Relaxed structures from a DFT study of the etch step (*O)Si(OH)3 + H2O(g) → *OH + Si(OH)4(g) (H2O breaking the last Si-O back bond; once the site has reacted with 2 H2O) on α-cristobalite SiO2(101) with 4.9 single silanols per nm²

They can include metastable forms, forms that only their symmetry keeps from distorting, and reference structures, such as a clean host or a free molecule. Many lattices were held, and may come from another functional. Learned potentials proposed many of the starting structures, and made any amorphous part.

A slab (20 H, 66 O and 32 Si atoms), relaxed in r2SCAN+rVV10 with the first 40 atoms held:
118
Lattice="12.8567 0 0 -2.0524 12.6918 0 0 0 22.5" pbc="T T F"
H 7.08 2.814 6
H 3.353 5.987 6
H -0.375 9.16 6
H 8.755 12.333 6
H 1.73 0.184 6.474
H 10.859 3.357 6.474
H 7.132 6.53 6.474
H 3.405 9.703 6.474
O 5.86 1.102 7.332
O 2.133 4.275 7.332
O 11.262 7.448 7.332
O 7.535 10.621 7.332
Si 6.589 2.542 7.355
Si 2.862 5.715 7.355
Si -0.866 8.888 7.355
Si 8.264 12.061 7.355
Si 2.254 0.295 7.843
O 9.267 0.518 7.774
Si 11.383 3.467 7.843
O 5.539 3.691 7.774
Si 7.656 6.64 7.843
O 1.812 6.864 7.774
Si 3.929 9.813 7.843
O 10.941 10.037 7.774
O 0 2.816 7.898
O 9.129 5.989 7.898
O 5.402 9.162 7.898
O 1.675 12.335 7.898
Si 5.232 0.017 8.345
O 2.383 1.84 8.29
Si 1.505 3.19 8.345
O 11.512 5.013 8.29
Si 10.634 6.363 8.345
O 7.785 8.186 8.29
Si 6.907 9.536 8.345
O 4.058 11.358 8.29
O 7.806 2.577 8.414
O 4.078 5.75 8.414
O 0.351 8.923 8.414
O 9.481 12.096 8.414
Si 9.112 1.72 8.847
Si 1.648 8.062 8.846
Si 10.776 11.239 8.848
O 10.408 2.682 8.865
Si 5.379 4.893 8.854
O 6.681 5.848 8.865
O 2.949 9.022 8.868
O -0.77 12.187 8.867
O 1.541 3.92 9.774
O 10.675 7.013 9.819
O 6.928 10.161 9.832
O 5.2 0.574 9.882
O 8.963 1.134 10.342
O 1.436 7.442 10.322
O 10.533 10.671 10.337
O 5.221 4.299 10.353
O 0.332 2.137 11.204
Si 0.92 3.642 11.224
O 9.201 5.366 11.223
Si 4.519 0.46 11.347
Si 10.005 6.773 11.26
O 5.505 8.469 11.26
Si 6.269 9.898 11.285
O 1.679 11.739 11.487
O 3.487 1.697 11.578
O -0.21 4.742 11.574
O 9.004 7.984 11.602
O 5.186 11.042 11.672
Si 9.565 1.381 11.826
Si 1.951 7.612 11.843
Si 5.724 4.5 11.882
Si 11.076 10.833 11.85
H 5.568 11.92 11.874
O 11.063 0.808 11.954
O 3.424 6.994 12.035
O -0.341 10.105 11.967
O 7.197 3.88 12.14
O 9.625 2.952 12.206
O 2.072 9.184 12.216
O -1.538 12.383 12.248
Si 12.598 1.112 12.317
O 2.106 3.832 12.302
O 5.828 6.061 12.267
Si 8.743 4.295 12.352
O 11.162 6.764 12.393
Si 4.949 7.416 12.364
O 7.443 9.934 12.396
Si 1.163 10.503 12.381
O 5.617 0.583 12.532
Si 3.319 2.851 12.721
Si -0.391 5.869 12.73
O 8.612 0.516 12.8
O 4.703 3.692 12.85
O 0.906 6.838 12.81
Si 8.767 9.093 12.764
O 10.03 10.106 12.844
H 4.73 11.036 13.523
H 8.231 0.928 13.601
O -0.084 1.806 13.78
O 8.959 4.941 13.833
O 5.009 8.062 13.848
O 1.232 10.916 13.975
Si 5.863 0.262 14.112
H 0.833 1.854 14.105
O 2.828 2.255 14.144
O -0.742 5.146 14.147
H 9.871 4.922 14.163
H 5.873 8.257 14.23
O 8.46 8.37 14.185
H -0.361 4.274 14.306
H 8.803 7.481 14.325
O 4.404 11.476 14.327
H 1.625 10.227 14.523
H 3.431 1.624 14.602
H 6.667 2.307 14.573
O 6.915 1.382 14.682
H 1.839 12.336 14.785
O 4.482 0.405 14.979

A slab (20 H, 66 O and 32 Si atoms), relaxed in r2SCAN+rVV10 with the first 40 atoms held:
118
Lattice="12.8567 0 0 -2.0524 12.6918 0 0 0 22.5" pbc="T T F"
H 7.08 2.814 6
H 3.353 5.987 6
H -0.375 9.16 6
H 8.755 12.333 6
H 1.73 0.184 6.474
H 10.859 3.357 6.474
H 7.132 6.53 6.474
H 3.405 9.703 6.474
O 5.86 1.102 7.332
O 2.133 4.275 7.332
O 11.262 7.448 7.332
O 7.535 10.621 7.332
Si 6.589 2.542 7.355
Si 2.862 5.715 7.355
Si -0.866 8.888 7.355
Si 8.264 12.061 7.355
Si 2.254 0.295 7.843
O 9.267 0.518 7.774
Si 11.383 3.467 7.843
O 5.539 3.691 7.774
Si 7.656 6.64 7.843
O 1.812 6.864 7.774
Si 3.929 9.813 7.843
O 10.941 10.037 7.774
O 0 2.816 7.898
O 9.129 5.989 7.898
O 5.402 9.162 7.898
O 1.675 12.335 7.898
Si 5.232 0.017 8.345
O 2.383 1.84 8.29
Si 1.505 3.19 8.345
O 11.512 5.013 8.29
Si 10.634 6.363 8.345
O 7.785 8.186 8.29
Si 6.907 9.536 8.345
O 4.058 11.358 8.29
O 7.806 2.577 8.414
O 4.078 5.75 8.414
O 0.351 8.923 8.414
O 9.481 12.096 8.414
Si 9.111 1.722 8.847
Si 1.648 8.06 8.845
Si 10.776 11.238 8.849
O 10.409 2.682 8.865
Si 5.379 4.893 8.853
O 6.681 5.848 8.865
O 2.948 9.022 8.868
O -0.77 12.187 8.867
O 1.537 3.912 9.777
O 10.68 7.016 9.817
O 6.926 10.165 9.832
O 5.201 0.567 9.889
O 8.96 1.144 10.345
O 5.212 4.3 10.348
O 1.438 7.425 10.314
O 10.537 10.671 10.34
O 0.3 2.136 11.2
Si 0.903 3.637 11.222
O 9.218 5.351 11.209
O 5.486 8.469 11.234
Si 10.007 6.765 11.255
Si 6.26 9.891 11.279
Si 4.513 0.456 11.351
O 1.674 11.736 11.494
O 3.488 1.698 11.581
O -0.22 4.746 11.567
O 8.995 7.97 11.592
O 5.183 11.036 11.68
Si 9.543 1.385 11.837
Si 1.949 7.609 11.835
Si 5.718 4.504 11.876
Si 11.061 10.835 11.86
H 5.577 11.905 11.908
O 11.037 0.805 11.983
O 3.421 6.991 12.044
O -0.355 10.118 12.001
O 7.192 3.888 12.111
O 9.608 2.949 12.238
O 2.074 9.187 12.172
Si 12.575 1.116 12.323
O 2.08 3.815 12.31
Si 8.731 4.301 12.35
O 5.834 6.068 12.252
O -1.562 12.387 12.259
O 11.159 6.769 12.392
Si 4.948 7.416 12.35
O 7.428 9.912 12.397
Si 1.158 10.494 12.392
O 5.598 0.58 12.559
Si 3.315 2.858 12.72
Si -0.394 5.873 12.726
O 8.578 0.509 12.792
O 4.678 3.721 12.837
O 0.902 6.841 12.804
Si 8.757 9.073 12.758
O 10.009 10.1 12.841
H 4.539 10.886 13.444
H 8.171 0.909 13.586
O -0.091 1.816 13.783
O 8.948 4.986 13.816
O 5.036 8.077 13.828
O 1.246 10.839 13.998
Si 5.768 0.14 14.111
H 0.83 1.868 14.096
O 2.83 2.258 14.146
H 9.861 4.967 14.141
O -0.741 5.145 14.142
H 5.913 8.235 14.198
O 8.461 8.336 14.176
O 4.108 11.266 14.233
H -0.375 4.263 14.282
H 8.74 7.417 14.266
H 2.005 10.387 14.397
H 3.435 1.641 14.614
O 6.887 1.183 14.702
H 1.732 12.327 14.853
O 4.428 0.356 15.026
H 7.009 1.207 15.655

A slab (20 H, 66 O and 32 Si atoms), relaxed in r2SCAN+rVV10 with the first 40 atoms held:
118
Lattice="12.8567 0 0 -2.0524 12.6918 0 0 0 22.5" pbc="T T F"
H 7.08 2.814 6
H 3.353 5.987 6
H -0.375 9.16 6
H 8.755 12.333 6
H 1.73 0.184 6.474
H 10.859 3.357 6.474
H 7.132 6.53 6.474
H 3.405 9.703 6.474
O 5.86 1.102 7.332
O 2.133 4.275 7.332
O 11.262 7.448 7.332
O 7.535 10.621 7.332
Si 6.589 2.542 7.355
Si 2.862 5.715 7.355
Si -0.866 8.888 7.355
Si 8.264 12.061 7.355
Si 2.254 0.295 7.843
O 9.267 0.518 7.774
Si 11.383 3.467 7.843
O 5.539 3.691 7.774
Si 7.656 6.64 7.843
O 1.812 6.864 7.774
Si 3.929 9.813 7.843
O 10.941 10.037 7.774
O 0 2.816 7.898
O 9.129 5.989 7.898
O 5.402 9.162 7.898
O 1.675 12.335 7.898
Si 5.232 0.017 8.345
O 2.383 1.84 8.29
Si 1.505 3.19 8.345
O 11.512 5.013 8.29
Si 10.634 6.363 8.345
O 7.785 8.186 8.29
Si 6.907 9.536 8.345
O 4.058 11.358 8.29
O 7.806 2.577 8.414
O 4.078 5.75 8.414
O 0.351 8.923 8.414
O 9.481 12.096 8.414
Si 9.11 1.722 8.849
Si 5.375 4.893 8.85
Si 1.649 8.061 8.842
Si 10.778 11.239 8.846
O 10.409 2.681 8.867
O 6.683 5.843 8.867
O 2.949 9.022 8.867
O -0.771 12.189 8.866
O 1.508 3.921 9.774
O 10.694 6.99 9.829
O 6.952 10.147 9.842
O 5.22 0.585 9.877
O 8.952 1.15 10.349
O 5.168 4.308 10.343
O 1.443 7.427 10.309
O 10.56 10.658 10.336
O 5.556 8.407 11.235
Si 4.54 0.457 11.34
O 0.372 2.157 11.281
Si 0.948 3.666 11.256
O 9.266 5.327 11.27
Si 10.066 6.735 11.287
Si 6.31 9.838 11.293
O 1.705 11.733 11.45
O 3.508 1.686 11.586
O 9.041 7.938 11.615
O -0.174 4.759 11.651
O 5.236 10.978 11.714
Si 9.576 1.347 11.832
Si 5.739 4.458 11.849
Si 2.001 7.617 11.812
Si -1.73 10.834 11.839
O 11.083 0.785 11.892
H 5.635 11.85 11.926
O 7.212 3.808 11.965
O 3.462 6.958 11.979
O -0.294 10.106 11.975
O 2.159 9.197 12.133
O -1.509 12.382 12.234
Si 12.599 1.098 12.334
O 9.61 2.897 12.297
O 2.185 3.869 12.269
Si 8.724 4.243 12.345
O 5.872 6.011 12.284
Si 4.98 7.364 12.338
O 11.214 6.755 12.421
O 7.471 9.828 12.424
Si 1.223 10.489 12.356
O 5.639 0.558 12.53
Si 3.349 2.851 12.721
O 8.658 0.426 12.795
Si -0.309 5.908 12.8
O 0.962 6.907 12.817
Si 8.847 9.061 12.761
O 10.083 10.099 12.838
O 4.758 3.651 12.855
H 4.651 10.951 13.465
H 8.261 0.82 13.598
O -0.191 1.708 13.833
O 5.001 8.028 13.817
O 8.853 4.819 13.86
H 8.634 5.743 14.026
O 1.321 10.85 13.959
Si 5.847 0.192 14.103
O 2.831 2.276 14.14
H 0.695 1.914 14.171
H 5.844 8.264 14.216
O 8.662 8.298 14.196
O -0.413 5.285 14.284
O 4.286 11.357 14.275
H 11.815 4.57 14.428
H 2.026 10.349 14.393
H 3.424 1.648 14.608
O 6.968 1.22 14.713
H 6.748 2.158 14.728
H 1.799 12.353 14.784
H 9.298 8.497 14.886
O 4.477 0.391 14.976

A slab (20 H, 66 O and 32 Si atoms), relaxed in r2SCAN+rVV10 with the first 40 atoms held:
118
Lattice="12.8567 0 0 -2.0524 12.6918 0 0 0 25" pbc="T T F"
H 7.08 2.814 6
H 3.353 5.987 6
H -0.375 9.16 6
H 8.755 12.333 6
H 1.73 0.184 6.474
H 10.859 3.357 6.474
H 7.132 6.53 6.474
H 3.405 9.703 6.474
O 5.86 1.102 7.332
O 2.133 4.275 7.332
O 11.262 7.448 7.332
O 7.535 10.621 7.332
Si 6.589 2.542 7.355
Si 2.862 5.715 7.355
Si -0.866 8.888 7.355
Si 8.264 12.061 7.355
Si 2.254 0.295 7.843
O 9.267 0.518 7.774
Si 11.383 3.467 7.843
O 5.539 3.691 7.774
Si 7.656 6.64 7.843
O 1.812 6.864 7.774
Si 3.929 9.813 7.843
O 10.941 10.037 7.774
O 0 2.816 7.898
O 9.129 5.989 7.898
O 5.402 9.162 7.898
O 1.675 12.335 7.898
Si 5.232 0.017 8.345
O 2.383 1.84 8.29
Si 1.505 3.19 8.345
O 11.512 5.013 8.29
Si 10.634 6.363 8.345
O 7.785 8.186 8.29
Si 6.907 9.536 8.345
O 4.058 11.358 8.29
O 7.806 2.577 8.414
O 4.078 5.75 8.414
O 0.351 8.923 8.414
O 9.481 12.096 8.414
Si 9.111 1.72 8.847
Si 1.649 8.062 8.846
Si 10.776 11.239 8.848
O 10.408 2.682 8.865
Si 5.38 4.893 8.854
O 6.681 5.848 8.865
O 2.95 9.022 8.869
O -0.77 12.186 8.867
O 1.539 3.921 9.774
O 10.676 7.014 9.819
O 6.928 10.162 9.832
O 5.198 0.574 9.883
O 8.962 1.135 10.342
O 1.438 7.443 10.322
O 10.532 10.672 10.337
O 5.219 4.298 10.352
O 0.332 2.137 11.206
Si 0.917 3.644 11.224
O 9.198 5.367 11.219
Si 4.518 0.463 11.348
Si 10.002 6.774 11.259
O 5.501 8.47 11.255
Si 6.265 9.899 11.282
O 1.677 11.742 11.493
O 3.484 1.699 11.578
O -0.214 4.743 11.574
O 9.001 7.986 11.599
O 5.18 11.041 11.666
Si 9.563 1.384 11.826
Si 1.949 7.615 11.845
Si 5.721 4.5 11.88
Si 11.072 10.834 11.852
H 5.558 11.922 11.861
O 11.06 0.81 11.957
O 3.423 6.999 12.042
O -0.345 10.108 11.969
O 7.194 3.88 12.139
O 9.624 2.956 12.205
O 2.065 9.186 12.22
Si 12.595 1.113 12.32
O 2.104 3.836 12.301
Si 8.74 4.298 12.349
O 5.826 6.062 12.262
O -1.542 12.384 12.251
O 11.157 6.764 12.394
Si 4.949 7.418 12.364
O 7.437 9.935 12.395
Si 1.158 10.506 12.386
O 5.618 0.59 12.529
Si 3.315 2.854 12.72
Si -0.395 5.871 12.73
O 8.609 0.521 12.801
O 4.699 3.695 12.849
O 0.901 6.839 12.809
Si 8.762 9.093 12.762
O 10.025 10.105 12.843
H 4.731 11.042 13.521
H 8.232 0.932 13.603
O -0.086 1.806 13.783
O 8.954 4.947 13.83
O 5.025 8.062 13.847
O 1.224 10.921 13.979
Si 5.861 0.267 14.111
H 0.832 1.855 14.106
O 2.824 2.259 14.143
O -0.747 5.15 14.148
H 9.865 4.927 14.161
H 5.894 8.249 14.222
O 8.453 8.366 14.181
H -0.361 4.28 14.311
H 8.789 7.472 14.314
O 4.404 11.482 14.324
H 1.598 10.228 14.535
H 3.428 1.627 14.6
H 6.665 2.312 14.577
O 6.911 1.387 14.685
H 1.837 12.338 14.777
O 4.478 0.408 14.974

A slab (22 H, 67 O and 32 Si atoms), relaxed in r2SCAN+rVV10 with the first 40 atoms held:
121
Lattice="12.8567 0 0 -2.0524 12.6918 0 0 0 25" pbc="T T F"
H 7.08 2.814 6
H 3.353 5.987 6
H -0.375 9.16 6
H 8.755 12.333 6
H 1.73 0.184 6.474
H 10.859 3.357 6.474
H 7.132 6.53 6.474
H 3.405 9.703 6.474
O 5.86 1.102 7.332
O 2.133 4.275 7.332
O 11.262 7.448 7.332
O 7.535 10.621 7.332
Si 6.589 2.542 7.355
Si 2.862 5.715 7.355
Si -0.866 8.888 7.355
Si 8.264 12.061 7.355
Si 2.254 0.295 7.843
O 9.267 0.518 7.774
Si 11.383 3.467 7.843
O 5.539 3.691 7.774
Si 7.656 6.64 7.843
O 1.812 6.864 7.774
Si 3.929 9.813 7.843
O 10.941 10.037 7.774
O 0 2.816 7.898
O 9.129 5.989 7.898
O 5.402 9.162 7.898
O 1.675 12.335 7.898
Si 5.232 0.017 8.345
O 2.383 1.84 8.29
Si 1.505 3.19 8.345
O 11.512 5.013 8.29
Si 10.634 6.363 8.345
O 7.785 8.186 8.29
Si 6.907 9.536 8.345
O 4.058 11.358 8.29
O 7.806 2.577 8.414
O 4.078 5.75 8.414
O 0.351 8.923 8.414
O 9.481 12.096 8.414
Si 9.115 1.722 8.842
Si 1.644 8.062 8.848
Si 10.773 11.239 8.837
O 10.408 2.686 8.865
Si 5.378 4.897 8.852
O 6.684 5.845 8.867
O 2.951 9.017 8.869
O -0.77 12.183 8.868
O 1.557 3.904 9.785
O 10.647 6.995 9.831
O 6.978 10.138 9.835
O 5.234 0.526 9.904
O 8.983 1.127 10.33
O 1.396 7.462 10.325
O 10.489 10.657 10.31
O 5.195 4.336 10.361
O 0.343 2.093 11.177
Si 0.942 3.593 11.234
O 9.238 5.33 11.291
Si 10.021 6.749 11.295
O 5.523 8.457 11.258
Si 6.318 9.869 11.282
Si 4.619 0.411 11.403
O 3.567 1.642 11.59
O -0.189 4.682 11.604
O 5.23 11.028 11.601
O 1.79 11.69 11.604
O 9.013 7.948 11.669
Si 9.577 1.342 11.818
Si 1.936 7.59 11.842
O -0.308 10.065 11.797
Si -1.746 10.803 11.787
Si 5.713 4.521 11.881
O 3.422 6.974 11.933
H 5.626 11.891 11.869
O 11.08 0.788 11.98
O 7.176 3.876 12.102
O 9.593 2.899 12.24
O -1.501 12.349 12.198
Si 12.628 1.07 12.3
O 2.12 3.73 12.331
O 5.804 6.065 12.34
O 2.05 9.138 12.303
Si 8.723 4.252 12.385
O 11.21 6.741 12.391
Si 4.919 7.42 12.352
O 7.478 9.903 12.408
Si 1.136 10.465 12.415
O 5.718 0.575 12.592
O 8.599 0.412 12.694
Si 3.353 2.771 12.739
Si -0.37 5.821 12.748
O 0.942 6.768 12.818
Si 8.825 9.098 12.804
O 10.105 10.09 12.83
O 4.708 3.682 12.853
H 4.214 10.839 12.985
H 8.394 0.465 13.647
O -0.032 1.744 13.769
O 5.013 8.056 13.841
O 3.777 11.01 13.846
O 8.84 4.828 13.898
H 5.778 2.758 14.028
H 4.517 8.866 14.032
O 0.87 10.893 13.98
H 0.884 1.768 14.099
Si 3.785 12.661 14.133
O 2.931 2.139 14.163
H 9.729 5.013 14.23
O -0.726 5.12 14.171
H -0.366 4.24 14.332
O 8.719 8.49 14.299
H 7.945 7.958 14.504
H 0.249 10.337 14.46
H 3.505 1.448 14.585
O 6.017 2.083 14.687
H 1.833 12.046 14.849
O 7.303 0.077 14.937
O 4.461 0.131 15.014
H 6.883 2.303 15.045
H 5.549 11.877 15.151

A slab (22 H, 67 O and 32 Si atoms), relaxed in r2SCAN+rVV10 with the first 40 atoms held:
121
Lattice="12.8567 0 0 -2.0524 12.6918 0 0 0 25" pbc="T T F"
H 7.08 2.814 6
H 3.353 5.987 6
H -0.375 9.16 6
H 8.755 12.333 6
H 1.73 0.184 6.474
H 10.859 3.357 6.474
H 7.132 6.53 6.474
H 3.405 9.703 6.474
O 5.86 1.102 7.332
O 2.133 4.275 7.332
O 11.262 7.448 7.332
O 7.535 10.621 7.332
Si 6.589 2.542 7.355
Si 2.862 5.715 7.355
Si -0.866 8.888 7.355
Si 8.264 12.061 7.355
Si 2.254 0.295 7.843
O 9.267 0.518 7.774
Si 11.383 3.467 7.843
O 5.539 3.691 7.774
Si 7.656 6.64 7.843
O 1.812 6.864 7.774
Si 3.929 9.813 7.843
O 10.941 10.037 7.774
O 0 2.816 7.898
O 9.129 5.989 7.898
O 5.402 9.162 7.898
O 1.675 12.335 7.898
Si 5.232 0.017 8.345
O 2.383 1.84 8.29
Si 1.505 3.19 8.345
O 11.512 5.013 8.29
Si 10.634 6.363 8.345
O 7.785 8.186 8.29
Si 6.907 9.536 8.345
O 4.058 11.358 8.29
O 7.806 2.577 8.414
O 4.078 5.75 8.414
O 0.351 8.923 8.414
O 9.481 12.096 8.414
Si 1.65 8.063 8.85
Si 10.776 11.241 8.833
Si 9.107 1.716 8.857
O 10.409 2.675 8.869
Si 5.378 4.892 8.864
O 6.682 5.847 8.864
O 2.951 9.024 8.869
O -0.77 12.187 8.869
O 5.18 0.58 9.849
O 1.6 3.912 9.785
O 10.65 7.008 9.825
O 6.939 10.188 9.823
O 1.455 7.469 10.339
O 10.521 10.654 10.312
O 8.963 1.115 10.359
O 5.215 4.332 10.375
O 0.466 2.095 11.182
Si 1.039 3.602 11.257
O 9.359 5.29 11.312
Si 10.079 6.739 11.309
O 5.695 8.431 11.334
Si 6.376 9.89 11.302
Si 4.733 0.469 11.393
O -0.101 4.679 11.642
O 3.636 1.605 11.736
O 9.051 7.922 11.71
O -0.176 10.124 11.705
O 5.205 10.93 11.733
O 2.008 11.716 11.714
H 5.271 11.899 11.67
O 11.188 0.77 11.805
Si 9.667 1.301 11.812
Si 2.038 7.599 11.843
Si -1.646 10.799 11.759
Si 5.78 4.486 11.893
O 3.532 7.005 11.937
O 7.258 3.858 12.025
O 6.127 0.699 12.173
O -1.415 12.34 12.188
Si -0.15 1.056 12.255
O 9.627 2.835 12.276
O 5.894 6.031 12.349
O 2.148 9.149 12.304
O 7.623 10.035 12.344
O 2.206 3.726 12.366
Si 8.785 4.217 12.39
O 11.311 6.781 12.358
Si 5.037 7.393 12.399
Si 1.246 10.48 12.391
Si 3.445 2.792 12.83
Si -0.285 5.852 12.752
O 1.043 6.78 12.824
Si 8.91 9.127 12.791
O 10.245 10.048 12.817
O 8.92 0.334 12.909
O 4.79 3.683 12.888
H 7.285 12.156 12.997
H 6.234 0.921 13.12
H 4.551 10.93 13.388
O -0.053 1.696 13.748
O 8.893 4.82 13.888
O 5.15 7.991 13.899
O 0.956 10.862 13.965
H 0.837 1.715 14.137
H 4.765 8.853 14.128
H 9.779 4.973 14.242
O -0.668 5.198 14.191
H 7.817 0.62 14.319
O 3.013 2.185 14.267
O 8.723 8.594 14.303
O 4.35 10.814 14.341
H -0.269 4.348 14.409
H 7.946 8.057 14.494
H 0.466 10.213 14.479
O 6.947 0.752 14.738
H 3.601 1.509 14.666
H 1.851 12.011 14.78
O 4.552 0.011 15.035
Si 4.024 12.153 15.232
O 4.226 11.756 16.789
H 4.956 11.177 17.017

A slab (22 H, 67 O and 32 Si atoms), relaxed in r2SCAN+rVV10 with the first 40 atoms held:
121
Lattice="12.8567 0 0 -2.0524 12.6918 0 0 0 25" pbc="T T F"
H 7.08 2.814 6
H 3.353 5.987 6
H -0.375 9.16 6
H 8.755 12.333 6
H 1.73 0.184 6.474
H 10.859 3.357 6.474
H 7.132 6.53 6.474
H 3.405 9.703 6.474
O 5.86 1.102 7.332
O 2.133 4.275 7.332
O 11.262 7.448 7.332
O 7.535 10.621 7.332
Si 6.589 2.542 7.355
Si 2.862 5.715 7.355
Si -0.866 8.888 7.355
Si 8.264 12.061 7.355
Si 2.254 0.295 7.843
O 9.267 0.518 7.774
Si 11.383 3.467 7.843
O 5.539 3.691 7.774
Si 7.656 6.64 7.843
O 1.812 6.864 7.774
Si 3.929 9.813 7.843
O 10.941 10.037 7.774
O 0 2.816 7.898
O 9.129 5.989 7.898
O 5.402 9.162 7.898
O 1.675 12.335 7.898
Si 5.232 0.017 8.345
O 2.383 1.84 8.29
Si 1.505 3.19 8.345
O 11.512 5.013 8.29
Si 10.634 6.363 8.345
O 7.785 8.186 8.29
Si 6.907 9.536 8.345
O 4.058 11.358 8.29
O 7.806 2.577 8.414
O 4.078 5.75 8.414
O 0.351 8.923 8.414
O 9.481 12.096 8.414
Si 9.112 1.719 8.849
Si 5.376 4.895 8.849
Si 1.648 8.063 8.849
Si 10.773 11.239 8.842
O 10.407 2.684 8.865
O 6.683 5.844 8.868
O 2.951 9.022 8.869
O -0.769 12.183 8.868
O 1.557 3.91 9.781
O 10.654 6.996 9.83
O 6.97 10.15 9.829
O 5.22 0.555 9.89
O 8.972 1.128 10.341
O 5.174 4.321 10.349
O 1.439 7.468 10.336
O 10.498 10.66 10.319
O 0.359 2.111 11.192
Si 0.949 3.614 11.235
O 9.266 5.341 11.313
Si 10.038 6.766 11.3
O 5.515 8.485 11.272
Si 6.324 9.89 11.282
Si 4.584 0.446 11.377
O 3.547 1.682 11.589
O -0.179 4.711 11.599
O 5.256 11.065 11.622
O 1.758 11.719 11.556
O 9.027 7.962 11.664
Si 9.577 1.338 11.832
O -0.313 10.071 11.826
Si 11.103 10.809 11.805
O 11.088 0.791 11.94
Si 5.721 4.506 11.858
Si 1.966 7.612 11.857
H 5.677 11.919 11.882
O 7.187 3.855 12.026
O 3.451 7.005 12.01
O 9.606 2.901 12.245
O -1.501 12.356 12.206
Si 12.626 1.079 12.299
O 2.128 3.777 12.327
O 5.844 6.058 12.29
O 2.07 9.172 12.295
Si 8.717 4.24 12.359
O 11.229 6.769 12.393
Si 4.973 7.418 12.367
O 7.488 9.919 12.396
Si 1.141 10.489 12.383
O 5.68 0.587 12.562
Si 3.36 2.819 12.741
O 8.65 0.418 12.773
Si -0.353 5.845 12.75
O 0.954 6.802 12.825
Si 8.819 9.101 12.809
O 10.104 10.085 12.844
O 4.715 3.718 12.864
H 4.559 10.939 13.151
H 8.238 0.731 13.617
O -0.052 1.752 13.77
O 8.75 4.804 13.892
O 5.177 7.999 13.87
O 0.992 10.953 13.955
O 4.2 11.158 14.042
Si 5.888 0.046 14.102
H 0.859 1.782 14.11
H 4.766 8.835 14.127
O 2.925 2.203 14.17
O -0.701 5.142 14.172
H -0.377 4.245 14.317
H 9.603 5.076 14.257
O 8.659 8.462 14.284
H 7.775 8.164 14.525
H 3.518 1.532 14.589
H 0.723 10.263 14.57
H 5.836 3.714 14.7
O 7.067 0.925 14.78
H 1.834 12.203 14.769
H 7.331 4.012 14.935
O 4.514 0.24 14.97
H 6.89 1.886 15.002
O 6.591 3.463 15.25

A slab (22 H, 67 O and 32 Si atoms), relaxed in r2SCAN+rVV10 with the first 40 atoms held:
121
Lattice="12.8567 0 0 -2.0524 12.6918 0 0 0 25" pbc="T T F"
H 7.08 2.814 6
H 3.353 5.987 6
H -0.375 9.16 6
H 8.755 12.333 6
H 1.73 0.184 6.474
H 10.859 3.357 6.474
H 7.132 6.53 6.474
H 3.405 9.703 6.474
O 5.86 1.102 7.332
O 2.133 4.275 7.332
O 11.262 7.448 7.332
O 7.535 10.621 7.332
Si 6.589 2.542 7.355
Si 2.862 5.715 7.355
Si -0.866 8.888 7.355
Si 8.264 12.061 7.355
Si 2.254 0.295 7.843
O 9.267 0.518 7.774
Si 11.383 3.467 7.843
O 5.539 3.691 7.774
Si 7.656 6.64 7.843
O 1.812 6.864 7.774
Si 3.929 9.813 7.843
O 10.941 10.037 7.774
O 0 2.816 7.898
O 9.129 5.989 7.898
O 5.402 9.162 7.898
O 1.675 12.335 7.898
Si 5.232 0.017 8.345
O 2.383 1.84 8.29
Si 1.505 3.19 8.345
O 11.512 5.013 8.29
Si 10.634 6.363 8.345
O 7.785 8.186 8.29
Si 6.907 9.536 8.345
O 4.058 11.358 8.29
O 7.806 2.577 8.414
O 4.078 5.75 8.414
O 0.351 8.923 8.414
O 9.481 12.096 8.414
Si 5.373 4.895 8.847
Si 1.649 8.064 8.846
Si 10.772 11.238 8.844
Si 9.111 1.722 8.853
O 10.409 2.682 8.865
O 6.684 5.84 8.869
O 2.951 9.023 8.868
O -0.77 12.181 8.869
O 1.543 3.908 9.783
O 10.702 6.975 9.835
O 6.977 10.145 9.833
O 5.224 0.55 9.891
O 5.136 4.332 10.345
O 1.444 7.464 10.329
O 10.489 10.661 10.323
O 8.961 1.166 10.359
O 0.399 2.092 11.22
Si 0.963 3.607 11.249
O 9.279 5.315 11.294
Si 10.082 6.723 11.297
O 5.527 8.461 11.256
Si 6.331 9.867 11.281
Si 4.587 0.442 11.377
O 3.559 1.683 11.59
O -0.175 4.688 11.634
O 9.065 7.928 11.623
O 5.272 11.042 11.637
O 1.744 11.725 11.555
Si 5.714 4.498 11.843
Si 1.973 7.621 11.846
O -0.32 10.067 11.822
Si 11.089 10.793 11.814
O 11.08 0.832 11.928
Si 9.558 1.351 11.857
O 7.179 3.834 11.934
H 5.699 11.893 11.908
O 3.455 7.005 12.005
O -1.542 12.335 12.242
Si 12.618 1.079 12.316
O 2.159 3.789 12.316
O 5.85 6.045 12.297
O 2.084 9.185 12.268
O 9.548 2.894 12.351
Si 8.682 4.253 12.355
O 11.229 6.707 12.432
Si 4.978 7.407 12.362
O 7.497 9.871 12.4
Si 1.136 10.486 12.375
O 5.685 0.566 12.562
Si 3.372 2.817 12.744
O 8.661 0.381 12.779
Si -0.311 5.825 12.793
O 0.954 6.837 12.815
Si 8.826 9.038 12.777
O 10.101 10.036 12.848
O 4.735 3.705 12.871
H 4.545 10.908 13.145
H 8.236 0.682 13.622
O -0.089 1.749 13.791
O 8.689 4.86 13.87
O 5.179 8.012 13.857
H 8.836 5.803 14.023
O 0.977 10.932 13.952
O 4.179 11.123 14.035
Si 5.88 0.015 14.101
H 0.816 1.827 14.135
H 4.718 8.821 14.114
O 2.926 2.198 14.168
O 8.62 8.27 14.197
H -0.611 4.205 14.303
O -0.454 5.154 14.252
H 0.63 10.254 14.54
H 3.508 1.519 14.585
H 7.732 8.323 14.567
H 5.847 3.665 14.672
O 7.068 0.877 14.783
H 1.823 12.177 14.772
H 7.333 3.988 14.925
O 4.505 0.216 14.964
H 6.902 1.842 15
O 6.601 3.421 15.228
